Relaxed crystal structures

SrLaMgRuO6 (Pc), relaxed in r2SCAN:
{"group": "Pn", "cell": {"a": 5.578, "b": 5.58, "c": 7.87, "beta": 90.1}, "sites": [["Mg", "2a", 0, 0.2528, 0], ["Ru", "2a", 0.5005, 0.7493, 0.0002], ["La", "2a", 0.9937, 0.7804, 0.2495], ["Sr", "2a", 0.0043, 0.7259, 0.7502], ["O", "2a", 0.0586, 0.2358, 0.2573], ["O", "2a", 0.9273, 0.2586, 0.7438], ["O", "2a", 0.7188, 0.0184, 0.0342], ["O", "2a", 0.2922, 0.4721, 0.9637], ["O", "2a", 0.7328, 0.0311, 0.4684], ["O", "2a", 0.2763, 0.4603, 0.5372]]}

BaLaMgRuO6 (Pc), relaxed in r2SCAN:
{"group": "Pn", "cell": {"a": 5.656, "b": 5.652, "c": 7.948, "beta": 90.18}, "sites": [["Mg", "2a", 0, 0.2538, 0], ["Ru", "2a", 0.5014, 0.7493, 0.0006], ["La", "2a", 0.9919, 0.7716, 0.25], ["Ba", "2a", 0.0007, 0.7439, 0.7508], ["O", "2a", 0.0378, 0.2359, 0.2583], ["O", "2a", 0.9276, 0.2523, 0.7432], ["O", "2a", 0.7428, -0.0044, 0.0282], ["O", "2a", 0.2842, 0.4838, 0.967], ["O", "2a", 0.7579, 0.0071, 0.4758], ["O", "2a", 0.2664, 0.4694, 0.5349]]}

La2CuAlO6 (R-3), relaxed in r2SCAN:
{"group": "R-3", "cell": {"a": 5.454, "c": 13.163}, "sites": [["Cu", "3a", 0, 0, 0], ["Al", "3b", 0, 0, 0.5], ["La", "6c", 0, 0, 0.2498], ["O", "18f", 0.547, 0.993, 0.2483]]}

SrLaNbVO6 (Pc), relaxed in r2SCAN:
{"group": "Pn", "cell": {"a": 5.623, "b": 5.655, "c": 7.97, "beta": 90.02}, "sites": [["V", "2a", 0, 0.2494, 0], ["Nb", "2a", 0.5, 0.7491, -0.0012], ["La", "2a", 0.9951, 0.7837, 0.2479], ["Sr", "2a", 0.0042, 0.7212, 0.7494], ["O", "2a", 0.0583, 0.2348, 0.2529], ["O", "2a", 0.9284, 0.2621, 0.7461], ["O", "2a", 0.7146, 0.0265, 0.0324], ["O", "2a", 0.2964, 0.463, 0.9628], ["O", "2a", 0.7221, 0.0366, 0.4692], ["O", "2a", 0.286, 0.4564, 0.5361]]}

SrLaTaVO6 (Pc), relaxed in r2SCAN:
{"group": "Pn", "cell": {"a": 5.636, "b": 5.673, "c": 7.986, "beta": 90}, "sites": [["V", "2a", 0, 0.2496, 0], ["Ta", "2a", 0.5, 0.7484, -0.0009], ["La", "2a", 0.9944, 0.7858, 0.2477], ["Sr", "2a", 0.0047, 0.7204, 0.7496], ["O", "2a", 0.0615, 0.2328, 0.2554], ["O", "2a", 0.9247, 0.2639, 0.7438], ["O", "2a", 0.7118, 0.0248, 0.0348], ["O", "2a", 0.2996, 0.464, 0.961], ["O", "2a", 0.7234, 0.0394, 0.468], ["O", "2a", 0.2842, 0.4542, 0.5378]]}

SrLaNbVO6 (Pc), relaxed in HSE06:
{"group": "Pn", "cell": {"a": 5.619, "b": 5.69, "c": 7.975, "beta": 89.98}, "sites": [["V", "2a", 0, 0.2504, 0], ["Nb", "2a", 0.5, 0.7477, -0.0008], ["La", "2a", 0.9924, 0.7913, 0.2474], ["Sr", "2a", 0.0059, 0.7171, 0.7496], ["O", "2a", 0.0651, 0.2279, 0.2575], ["O", "2a", 0.9176, 0.2672, 0.7421], ["O", "2a", 0.7098, 0.0228, 0.0383], ["O", "2a", 0.304, 0.4638, 0.9576], ["O", "2a", 0.7244, 0.0417, 0.4664], ["O", "2a", 0.2846, 0.4504, 0.5409]]}

SrLaTiMoO6 (Pc), relaxed in r2SCAN:
{"group": "Pn", "cell": {"a": 5.611, "b": 5.626, "c": 7.934, "beta": 90.13}, "sites": [["Mo", "2a", 0, 0.2513, 0], ["Ti", "2a", 0.4999, 0.7498, -0.001], ["La", "2a", 0.9938, 0.7813, 0.2493], ["Sr", "2a", 0.0039, 0.7246, 0.7496], ["O", "2a", 0.0593, 0.234, 0.2567], ["O", "2a", 0.9265, 0.2597, 0.743], ["O", "2a", 0.7155, 0.0218, 0.0332], ["O", "2a", 0.2928, 0.4709, 0.962], ["O", "2a", 0.7287, 0.0334, 0.4684], ["O", "2a", 0.278, 0.4584, 0.5369]]}

BaLaTiMoO6 (Pc), relaxed in r2SCAN:
{"group": "Pn", "cell": {"a": 5.68, "b": 5.685, "c": 8.006, "beta": 90.13}, "sites": [["Mo", "2a", 0, 0.2524, 0], ["Ti", "2a", 0.4998, 0.749, -0.001], ["La", "2a", 0.9918, 0.7734, 0.2493], ["Ba", "2a", -0.0004, 0.7427, 0.7498], ["O", "2a", 0.0361, 0.2355, 0.2567], ["O", "2a", 0.9284, 0.2521, 0.7434], ["O", "2a", 0.7381, 1.0009, 0.0247], ["O", "2a", 0.283, 0.4813, 0.966], ["O", "2a", 0.7499, 0.0114, 0.4775], ["O", "2a", 0.2684, 0.4678, 0.5337]]}

BaTiO3 (R3m), no spin, relaxed in r2SCAN:
{"group": "R3m", "cell": {"a": 5.68, "c": 6.994}, "sites": [["Ba", "3a", 0, 0, 0], ["Ti", "3a", 0, 0, 0.5135], ["O", "9b", 0.1699, 0.3398, 0.3171]]}

CaLaTiMoO6 (Pc), relaxed in r2SCAN:
{"group": "Pn", "cell": {"a": 5.519, "b": 5.619, "c": 7.852, "beta": 90.11}, "sites": [["Mo", "2a", 0, 0.2484, 0], ["Ti", "2a", 0.5004, 0.7491, -0.002], ["La", "2a", 0.9936, 0.7879, 0.2491], ["Ca", "2a", 0.0116, 0.7009, 0.7495], ["O", "2a", 0.0892, 0.2311, 0.2567], ["O", "2a", 0.9239, 0.277, 0.7422], ["O", "2a", 0.6972, 0.0358, 0.046], ["O", "2a", 0.2966, 0.467, 0.9567], ["O", "2a", 0.7126, 0.0518, 0.455], ["O", "2a", 0.2832, 0.4561, 0.5395]]}

SrLaTiMoO6 (P21), relaxed in r2SCAN:
{"group": "P2_1", "cell": {"a": 5.612, "b": 5.626, "c": 7.953, "beta": 90.19}, "sites": [["Mo", "2a", 0.7511, 0.5, 0.749], ["Ti", "2a", 0.2452, -0.0002, 0.7438], ["La", "2a", 0.7457, 0.0314, 0.0005], ["Sr", "2a", 0.755, 0.9754, 0.5003], ["O", "2a", 0.8193, 0.4852, 0.0047], ["O", "2a", 0.6939, 0.509, 0.4921], ["O", "2a", 0.4611, 0.2753, 0.7925], ["O", "2a", 0.0429, 0.7211, 0.7245], ["O", "2a", 0.4742, 0.2891, 0.2081], ["O", "2a", 0.0263, 0.7099, 0.2749]]}

SrLaTiMoO6 (P-1), relaxed in r2SCAN:
{"group": "P-1", "cell": {"a": 5.623, "b": 5.625, "c": 7.927, "alpha": 90.15, "beta": 90.13, "gamma": 89.99}, "sites": [["Mo", "1c", 0, 0.5, 0], ["Mo", "1f", 0.5, 0, 0.5], ["Ti", "1d", 0.5, 0, 0], ["Ti", "1g", 0, 0.5, 0.5], ["La", "2i", 0.9964, 0.0289, 0.2502], ["Sr", "2i", 0.5062, 0.5242, 0.2502], ["O", "2i", 0.0614, 0.479, 0.2569], ["O", "2i", 0.4291, 0.9966, 0.2431], ["O", "2i", 0.7206, 0.2657, 0.034], ["O", "2i", 0.7923, 0.7804, 0.4633], ["O", "2i", 0.733, 0.2806, 0.4689], ["O", "2i", 0.7765, 0.7886, 0.0372]]}

NaLaNbMoO6 (P21), relaxed in r2SCAN:
{"group": "P2_1", "cell": {"a": 5.601, "b": 5.628, "c": 8.009, "beta": 90.37}, "sites": [["Mo", "2a", 0.751, 0.5, 0.7473], ["Nb", "2a", 0.2453, -0.0002, 0.7307], ["La", "2a", 0.7439, 0.0325, 0.0009], ["Na", "2a", 0.7565, 0.9805, 0.4993], ["O", "2a", 0.8269, 0.4839, 0.0038], ["O", "2a", 0.6762, 0.5163, 0.4967], ["O", "2a", 0.4642, 0.2722, 0.8018], ["O", "2a", 0.0461, 0.7152, 0.7193], ["O", "2a", 0.4765, 0.2843, 0.198], ["O", "2a", 0.031, 0.7077, 0.2799]]}

BaLaNbVO6 (Pc), relaxed in r2SCAN:
{"group": "Pn", "cell": {"a": 5.701, "b": 5.714, "c": 8.042, "beta": 90}, "sites": [["V", "2a", 0, 0.2509, 0], ["Nb", "2a", 0.4996, 0.7479, 0.9989], ["La", "2a", 0.992, 0.7772, 0.2477], ["Ba", "2a", -0.0002, 0.7411, 0.7492], ["O", "2a", 0.0371, 0.2345, 0.2538], ["O", "2a", 0.9259, 0.2533, 0.7448], ["O", "2a", 0.7374, 0.0045, 0.0245], ["O", "2a", 0.2841, 0.4757, 0.9642], ["O", "2a", 0.7443, 0.013, 0.4776], ["O", "2a", 0.273, 0.4677, 0.5346]]}

SrLaTiMoO6 (Pc), relaxed in HSE06:
{"group": "Pn", "cell": {"a": 5.591, "b": 5.626, "c": 7.917, "beta": 90.16}, "sites": [["Mo", "2a", 0, 0.2517, 0], ["Ti", "2a", 0.4999, 0.7492, -0.0007], ["La", "2a", 0.9924, 0.7851, 0.2492], ["Sr", "2a", 0.0046, 0.7226, 0.7497], ["O", "2a", 0.0617, 0.2305, 0.2585], ["O", "2a", 0.9225, 0.2624, 0.7417], ["O", "2a", 0.714, 0.0205, 0.036], ["O", "2a", 0.2966, 0.4708, 0.9601], ["O", "2a", 0.7299, 0.0352, 0.4671], ["O", "2a", 0.2782, 0.4551, 0.5387]]}

BaLaNbVO6 (C2/m), relaxed in r2SCAN:
{"group": "C2/m", "cell": {"a": 8.03, "b": 8.096, "c": 8.036, "beta": 90.05}, "sites": [["Ba", "4g", 0, 0.247, 0], ["La", "4h", 0, 0.2433, 0.5], ["Nb", "4i", 0.2486, 0, 0.2521], ["V", "4i", 0.2495, 0, 0.746], ["O", "4i", 0.0031, 0, 0.2322], ["O", "4i", 0.2017, 0, 0.4993], ["O", "4i", 0.274, 0, 0.0081], ["O", "4i", 0.4949, 0, 0.3028], ["O", "8j", 0.2496, 0.253, 0.7307]]}

BaLaNbVO6 (Pccm), relaxed in r2SCAN:
{"group": "Pccm", "cell": {"a": 8.027, "b": 8.035, "c": 8.093}, "sites": [["Ba", "2e", 0, 0, 0.25], ["Ba", "2f", 0.5, 0, 0.25], ["La", "2g", 0, 0.5, 0.25], ["La", "2h", 0.5, 0.5, 0.25], ["Nb", "4q", 0.2467, 0.2529, 0], ["V", "4q", 0.2496, 0.7462, 0], ["O", "4q", 0.0024, 0.2371, 0], ["O", "4q", 0.2095, 0.4997, 0], ["O", "4q", 0.2702, 0.008, 0], ["O", "4q", 0.4955, 0.2989, 0], ["O", "8r", 0.2522, 0.7311, 0.2526]]}
